Relaxed structures from a DFT study of interstitial O in HfZrO4 (Pc)

They can include metastable forms and reference structures, such as a clean host or a free molecule. Learned potentials proposed many of the starting structures, and made any amorphous part.

A periodic cell (Hf24O97Zr24, charge -2), relaxed in r2SCAN:
145
Lattice="-5.2808 -10.1022 5.078 -5.2348 5.0511 -10.1561 5.2962 -5.0511 -10.1561" pbc="T T T"
Zr -0.104 -1.169 -17.727
O -1.373 -4.868 -16.486
O -1.416 0.201 -16.46
O -0.693 -2.209 -15.94
Hf -2.411 -6.244 -15.225
Hf 0.21 -3.885 -15.247
Hf -2.414 -1.169 -15.187
O -3.791 -5.208 -13.997
O -1.163 -4.861 -13.959
O -3.775 -0.135 -13.973
O -1.074 -0.02 -13.958
O -4.501 -7.905 -13.476
O -1.928 -7.208 -13.366
O -4.544 -2.865 -13.427
O 0.728 -2.901 -13.433
O -1.919 -2.209 -13.378
Zr -5.374 -6.2 -12.788
Zr -2.796 -8.937 -12.663
Zr -0.13 -6.24 -12.694
Zr -2.755 -3.874 -12.68
Zr 2.512 -3.877 -12.708
Zr -0.076 -1.214 -12.666
Zr -2.695 1.374 -12.606
O -4.054 -10.264 -11.388
O -1.388 -9.902 -11.399
O -4.017 -5.236 -11.437
O 1.253 -5.25 -11.419
O -1.377 -4.861 -11.408
O 3.867 -4.866 -11.413
O -3.987 -0.17 -11.416
O -1.324 0.27 -11.401
O -5.94 -7.241 -11.152
O 1.918 -2.849 -10.911
O -3.369 -7.908 -10.789
O -0.687 -7.244 -10.847
O -3.328 -2.857 -10.837
O -5.929 -2.186 -10.847
O -0.709 -2.178 -10.849
O -3.292 2.042 -10.523
Hf -2.456 -11.254 -10.15
Hf 0.206 -8.938 -10.16
Hf -2.444 -6.234 -10.154
Hf 2.85 -6.233 -10.154
Hf 0.196 -3.882 -10.172
Hf -2.431 -1.139 -10.164
Hf -5.06 -3.899 -10.145
Hf -5.079 1.155 -10.103
Hf -5.219 -8.801 -10.031
O -6.912 -7.771 -9.076
O -3.778 -10.256 -8.869
O -1.161 -9.916 -8.892
O -3.813 -5.241 -8.912
O 1.455 -5.238 -8.904
O -6.466 -4.969 -8.907
O -1.177 -4.862 -8.889
O 4.088 -4.862 -8.879
O -3.846 -0.249 -8.865
O -6.463 0.151 -8.86
O -1.185 0.179 -8.876
O 0.697 -2.881 -8.398
O -1.929 -12.262 -8.328
O 0.706 -7.941 -8.333
O -1.924 -7.205 -8.323
O 3.335 -7.221 -8.349
O -4.583 -2.929 -8.305
O -7.179 -2.224 -8.323
O -1.939 -2.17 -8.33
O -4.558 -7.937 -8.169
O -4.626 2.117 -8.223
Zr -0.116 -11.304 -7.637
Zr -2.744 -8.919 -7.605
Zr 2.501 -8.92 -7.61
Zr -0.128 -6.226 -7.62
Zr -8.032 -3.956 -7.618
Zr -2.777 -3.891 -7.627
Zr 2.5 -3.853 -7.639
Zr -5.405 -1.215 -7.586
Zr -0.133 -1.206 -7.603
Zr -2.791 1.186 -7.624
Zr -5.513 -6.266 -7.495
O -7.511 -6.733 -7.122
O -1.36 -9.912 -6.357
O -3.996 -10.294 -6.328
O 1.242 -10.291 -6.349
O -4.005 -5.264 -6.348
O -9.347 -5.181 -6.326
O 1.233 -5.235 -6.344
O -1.381 -4.847 -6.332
O -6.563 -4.661 -6.279
O -4.019 -0.192 -6.33
O -1.401 0.195 -6.336
O 1.822 -2.786 -5.96
O -0.707 -12.292 -5.818
O 1.93 -7.908 -5.794
O -0.691 -7.221 -5.789
O -3.334 -2.865 -5.785
O -8.597 -2.846 -5.808
O -0.717 -2.183 -5.767
O -3.334 2.187 -5.759
O -3.263 -7.959 -5.703
O -5.919 -2.119 -5.692
O -5.776 -7.113 -5.457
Hf 0.183 -13.963 -5.071
Hf -2.448 -11.267 -5.12
Hf 0.199 -8.911 -5.105
Hf -7.679 -6.238 -5.095
Hf -2.439 -6.22 -5.074
Hf -5.06 -3.874 -5.058
Hf 0.215 -3.882 -5.078
Hf -2.446 -1.173 -5.084
Hf -5.041 -8.933 -5.028
O -1.215 -9.876 -3.852
O -3.825 -10.299 -3.817
O -9.11 -5.255 -3.808
O -3.824 -5.235 -3.809
O -6.485 -4.836 -3.78
O -1.183 -4.843 -3.805
O -3.832 -0.204 -3.811
O -1.199 0.199 -3.818
O -1.936 -12.276 -3.362
O -4.57 -7.974 -3.157
O -7.23 -7.19 -3.153
O -1.933 -7.18 -3.231
O -4.561 -2.892 -3.212
O 0.737 -2.854 -3.247
O -1.929 -2.163 -3.246
Zr -2.775 -8.901 -2.548
Zr -5.442 -6.236 -2.544
Zr -0.114 -6.205 -2.532
Zr -2.773 -3.875 -2.524
Zr -0.146 -1.159 -2.548
O -4.044 -10.266 -1.293
O -1.391 -9.891 -1.284
O -4.039 -5.248 -1.26
O -1.402 -4.87 -1.243
O -3.326 -7.927 -0.682
O -5.97 -7.216 -0.668
O -3.335 -2.872 -0.691
O -0.687 -2.195 -0.708
Hf -2.424 -11.308 -0.097
Hf -5.086 -8.924 -0.021
Hf -2.445 -6.25 0.014
O -3.845 -10.341 1.217
O -3.835 -5.25 1.264
O -4.575 -7.968 1.813
